Relaxed structures: Fddd RuAl2(111) on Pnma Ca2Ge(100)

4 cells of RuAl2(111) on 2 of Ca2Ge(100), with [10-1] along [010]; the film is strained by +0.8% and −3.6% in the plane and +1.2% along its normal. The learned potential PET-MAD placed the film on the substrate, for up to three pairs of terminations. DFT then relaxed up to 6 Å on each side of the interface, with the rest of the substrate held and the rest of the film rigid, and the same atoms of each slab alone.

The interface (96 Al, 48 Ca, 24 Ge and 48 Ru atoms), relaxed in r2SCAN+rVV10:
216
Lattice="4.8228 0 0 0 17.9972 0 0 0 60.48" pbc="T T F"
Ca 1.204 7.314 7.834
Ca 1.204 16.313 7.834
Ca 1.201 3.648 8.307
Ca 1.201 12.647 8.307
Ge 3.615 5.561 8.929
Ge 3.615 14.56 8.929
Ge 1.206 0.964 9.401
Ge 1.206 9.963 9.401
Ca 3.618 8.479 10.027
Ca 3.618 17.478 10.027
Ca 3.62 2.901 10.914
Ca 3.62 11.899 10.914
Ca 1.208 6.122 11.28
Ca 1.208 15.121 11.28
Ca 1.205 0.69 12.368
Ca 1.205 9.688 12.368
Ge 3.617 8.071 13.021
Ge 3.617 17.07 13.021
Ge 1.206 3.572 13.074
Ge 1.206 12.57 13.074
Ca 3.617 5.186 13.777
Ca 3.617 14.184 13.777
Ca 3.617 1.605 14.811
Ca 3.617 10.603 14.811
Ca 1.206 7.394 15.092
Ca 1.206 16.393 15.092
Ca 1.206 3.813 16.126
Ca 1.206 12.811 16.126
Ge 3.617 5.427 16.829
Ge 3.617 14.425 16.829
Ge 1.206 0.927 16.882
Ge 1.206 9.926 16.882
Ca 3.617 8.312 17.584
Ca 3.617 17.311 17.584
Ca 3.617 2.895 18.619
Ca 3.617 11.893 18.619
Ca 1.206 6.104 18.9
Ca 1.206 15.103 18.9
Ca 1.206 0.687 19.934
Ca 1.206 9.685 19.934
Ge 3.617 8.071 20.636
Ge 3.617 17.07 20.636
Ge 1.206 3.572 20.69
Ge 1.206 12.57 20.69
Ca 3.617 5.186 21.392
Ca 3.617 14.184 21.392
Ca 3.617 1.605 22.426
Ca 3.617 10.603 22.426
Ca 1.206 7.394 22.708
Ca 1.206 16.393 22.708
Ca 1.206 3.813 23.742
Ca 1.206 12.811 23.742
Ge 3.617 5.427 24.444
Ge 3.617 14.425 24.444
Ge 1.269 9.94 24.503
Ge 1.163 0.947 24.595
Ca 3.686 8.32 25.234
Ca 3.575 17.327 25.323
Ca 3.703 11.979 26.195
Ca 3.553 2.934 26.267
Ca 1.061 5.958 26.403
Ca 1.246 15.095 26.715
Ca 1.44 9.528 27.519
Ca 1.101 0.574 27.846
Ge 3.981 7.95 28.223
Ge 1.159 3.554 28.287
Ge 1.325 12.499 28.312
Ge 3.462 16.99 28.323
Ca 1.829 6.32 29.478
Ca 3.83 10.81 29.457
Ca 3.661 14.297 29.557
Ca 3.515 2.365 29.652
Al 1.286 12.085 30.85
Al 4.622 8.078 30.923
Al 2.756 17.184 30.895
Al 1.171 3.672 30.98
Al 3.673 5.429 31.824
Al 1.232 14.662 31.802
Al 0.095 0.902 31.857
Al 2.451 9.775 31.877
Ru 2.445 1.403 32.194
Ru 1.208 5.907 32.224
Ru 0.044 10.319 32.168
Ru 3.623 15.03 32.257
Ru 4.766 3.195 33.083
Ru 3.545 7.674 33.138
Ru 2.337 12.18 33.062
Al 4.714 12.804 33.139
Ru 1.183 16.764 33.098
Al 2.361 3.785 33.336
Al 1.12 8.252 33.354
Al 3.587 17.308 33.39
Al 1.059 1.03 34.288
Al 4.649 5.499 34.287
Al 3.45 10.007 34.286
Al 2.251 14.478 34.251
Al 1.031 10.742 34.642
Al 3.467 1.734 34.664
Al 2.241 6.208 34.679
Al 4.682 15.214 34.655
Al 0.987 3.457 35.514
Al 4.598 7.955 35.527
Al 3.422 12.446 35.475
Al 2.191 16.944 35.513
Ru 3.386 4.016 35.884
Ru 2.177 8.517 35.889
Ru 0.98 13.025 35.863
Ru 4.593 17.527 35.874
Ru 2.102 1.306 36.762
Ru 0.897 5.805 36.762
Ru 4.514 10.305 36.762
Ru 3.308 14.804 36.762
Al 4.508 1.87 37.088
Al 3.302 6.369 37.088
Al 2.097 10.869 37.088
Al 0.891 15.368 37.088
Al 2.037 3.61 37.976
Al 0.831 8.109 37.976
Al 4.448 12.608 37.976
Al 3.242 17.108 37.976
Al 4.446 4.309 38.363
Al 3.24 8.808 38.363
Al 2.035 13.308 38.363
Al 0.829 17.807 38.363
Al 3.172 1.548 39.248
Al 1.966 6.047 39.248
Al 0.76 10.547 39.248
Al 4.378 15.046 39.248
Ru 0.755 2.114 39.576
Ru 4.373 6.613 39.576
Ru 3.167 11.113 39.576
Ru 1.961 15.612 39.576
Ru 3.103 3.889 40.48
Ru 1.897 8.388 40.48
Ru 0.692 12.887 40.48
Ru 4.309 17.387 40.48
Al 0.686 4.453 40.805
Al 4.303 8.952 40.805
Al 3.097 13.451 40.805
Al 1.891 17.951 40.805
Al 4.243 1.693 41.693
Al 3.037 6.192 41.693
Al 1.831 10.691 41.693
Al 0.626 15.191 41.693
Al 1.83 2.392 42.08
Al 0.624 6.892 42.08
Al 4.241 11.391 42.08
Al 3.035 15.89 42.08
Al 4.173 4.131 42.965
Al 2.967 8.63 42.965
Al 1.761 13.129 42.965
Al 0.555 17.629 42.965
Ru 2.962 0.197 43.294
Ru 1.756 4.696 43.294
Ru 0.55 9.196 43.294
Ru 4.168 13.695 43.294
Ru 0.487 1.972 44.197
Ru 4.104 6.471 44.197
Ru 2.898 10.971 44.197
Ru 1.692 15.47 44.197
Al 2.892 2.536 44.523
Al 1.686 7.035 44.523
Al 0.481 11.534 44.523
Al 4.098 16.034 44.523
Al 0.421 4.276 45.411
Al 4.038 8.775 45.411
Al 2.832 13.274 45.411
Al 1.627 17.773 45.411
Al 4.036 0.476 45.798
Al 2.83 4.975 45.798
Al 1.625 9.474 45.798
Al 0.419 13.974 45.798
Al 1.556 2.214 46.683
Al 0.35 6.713 46.683
Al 3.967 11.213 46.683
Al 2.762 15.712 46.683
Ru 3.962 2.78 47.011
Ru 2.757 7.279 47.011
Ru 1.551 11.778 47.011
Ru 0.345 16.278 47.011
Ru 2.682 0.056 47.885
Ru 1.476 4.556 47.885
Ru 0.271 9.055 47.885
Ru 3.888 13.554 47.885
Al 0.265 0.636 48.263
Al 3.882 5.136 48.263
Al 2.676 9.635 48.263
Al 1.47 14.134 48.263
Al 2.626 2.362 49.122
Al 1.421 6.862 49.122
Al 0.215 11.361 49.122
Al 3.832 15.86 49.122
Al 0.213 3.072 49.558
Al 3.83 7.572 49.558
Al 2.624 12.071 49.558
Al 1.419 16.57 49.558
Al 3.661 0.253 50.366
Al 2.455 4.752 50.366
Al 1.25 9.252 50.366
Al 0.044 13.751 50.366
Ru 1.279 0.902 50.647
Ru 0.074 5.401 50.647
Ru 3.691 9.9 50.647
Ru 2.485 14.399 50.647
Ru 3.679 2.703 51.614
Ru 2.473 7.203 51.614
Ru 1.267 11.702 51.614
Ru 0.062 16.201 51.614
Al 1.246 3.081 52.108
Al 0.04 7.58 52.108
Al 3.658 12.079 52.108
Al 2.452 16.579 52.108
Al 4.635 0.513 52.668
Al 3.429 5.012 52.668
Al 2.224 9.511 52.668
Al 1.018 14.011 52.668

The strained slab of Fddd RuAl2(111) alone (96 Al and 48 Ru atoms), relaxed in r2SCAN+rVV10:
144
Lattice="4.8228 0 0 0 17.9972 0 0 0 35.84" pbc="T T F"
Al 1.513 3.596 7.128
Al 0.308 8.095 7.128
Al 3.925 12.595 7.128
Al 2.719 17.094 7.128
Al 0.056 1.039 7.702
Al 3.672 5.539 7.702
Al 2.467 10.038 7.702
Al 1.261 14.537 7.702
Ru 2.447 1.411 8.188
Ru 1.241 5.91 8.188
Ru 0.036 10.41 8.188
Ru 3.653 14.909 8.188
Ru 0.007 3.211 9.13
Ru 3.624 7.71 9.13
Ru 2.419 12.209 9.13
Ru 1.213 16.709 9.13
Al 2.449 3.859 9.447
Al 1.243 8.358 9.447
Al 0.037 12.858 9.447
Al 3.654 17.357 9.447
Al 1.058 1.026 10.244
Al 4.675 5.525 10.244
Al 3.47 10.024 10.244
Al 2.264 14.524 10.244
Al 3.476 1.751 10.69
Al 2.27 6.25 10.69
Al 1.065 10.75 10.69
Al 4.682 15.249 10.69
Al 1.003 3.464 11.54
Al 4.62 7.963 11.54
Al 3.414 12.463 11.54
Al 2.209 16.962 11.54
Ru 3.409 4.046 11.904
Ru 2.203 8.545 11.904
Ru 0.997 13.044 11.904
Ru 4.614 17.544 11.904
Ru 2.122 1.326 12.796
Ru 0.916 5.825 12.796
Ru 4.534 10.325 12.796
Ru 3.328 14.824 12.796
Al 4.528 1.89 13.121
Al 3.322 6.389 13.121
Al 2.116 10.888 13.121
Al 0.911 15.388 13.121
Al 2.056 3.629 14.009
Al 0.851 8.129 14.009
Al 4.468 12.628 14.009
Al 3.262 17.127 14.009
Al 4.466 4.329 14.396
Al 3.26 8.828 14.396
Al 2.055 13.328 14.396
Al 0.849 17.827 14.396
Al 3.192 1.568 15.281
Al 1.986 6.067 15.281
Al 0.78 10.566 15.281
Al 4.397 15.066 15.281
Ru 0.775 2.134 15.609
Ru 4.392 6.633 15.609
Ru 3.187 11.132 15.609
Ru 1.981 15.632 15.609
Ru 3.123 3.909 16.513
Ru 1.917 8.408 16.513
Ru 0.712 12.907 16.513
Ru 4.329 17.406 16.513
Al 0.706 4.472 16.838
Al 4.323 8.972 16.838
Al 3.117 13.471 16.838
Al 1.911 17.97 16.838
Al 4.263 1.713 17.727
Al 3.057 6.212 17.727
Al 1.851 10.711 17.727
Al 0.646 15.211 17.727
Al 1.85 2.412 18.114
Al 0.644 6.912 18.114
Al 4.261 11.411 18.114
Al 3.055 15.91 18.114
Al 4.192 4.151 18.999
Al 2.987 8.65 18.999
Al 1.781 13.149 18.999
Al 0.575 17.648 18.999
Ru 2.982 0.217 19.327
Ru 1.776 4.716 19.327
Ru 0.57 9.216 19.327
Ru 4.187 13.715 19.327
Ru 0.506 1.992 20.231
Ru 4.123 6.491 20.231
Ru 2.918 10.99 20.231
Ru 1.712 15.49 20.231
Al 2.912 2.556 20.556
Al 1.706 7.055 20.556
Al 0.5 11.554 20.556
Al 4.118 16.054 20.556
Al 0.441 4.295 21.444
Al 4.058 8.795 21.444
Al 2.852 13.294 21.444
Al 1.646 17.793 21.444
Al 4.056 0.495 21.831
Al 2.85 4.995 21.831
Al 1.645 9.494 21.831
Al 0.439 13.993 21.831
Al 1.576 2.234 22.716
Al 0.37 6.733 22.716
Al 3.987 11.232 22.716
Al 2.781 15.732 22.716
Ru 3.982 2.8 23.044
Ru 2.777 7.299 23.044
Ru 1.571 11.798 23.044
Ru 0.365 16.298 23.044
Ru 2.702 0.076 23.918
Ru 1.496 4.575 23.918
Ru 0.29 9.075 23.918
Ru 3.908 13.574 23.918
Al 0.284 0.656 24.297
Al 3.901 5.156 24.297
Al 2.696 9.655 24.297
Al 1.49 14.154 24.297
Al 2.646 2.382 25.155
Al 1.441 6.881 25.155
Al 0.235 11.381 25.155
Al 3.852 15.88 25.155
Al 0.233 3.092 25.591
Al 3.85 7.592 25.591
Al 2.644 12.091 25.591
Al 1.438 16.59 25.591
Al 3.681 0.273 26.399
Al 2.475 4.772 26.399
Al 1.27 9.271 26.399
Al 0.064 13.771 26.399
Ru 1.299 0.921 26.681
Ru 0.093 5.421 26.681
Ru 3.711 9.92 26.681
Ru 2.505 14.419 26.681
Ru 3.698 2.723 27.648
Ru 2.493 7.223 27.648
Ru 1.287 11.722 27.648
Ru 0.081 16.221 27.648
Al 1.266 3.1 28.142
Al 0.06 7.6 28.142
Al 3.677 12.099 28.142
Al 2.472 16.598 28.142
Al 4.655 0.533 28.701
Al 3.449 5.032 28.701
Al 2.244 9.531 28.701
Al 1.038 14.031 28.701
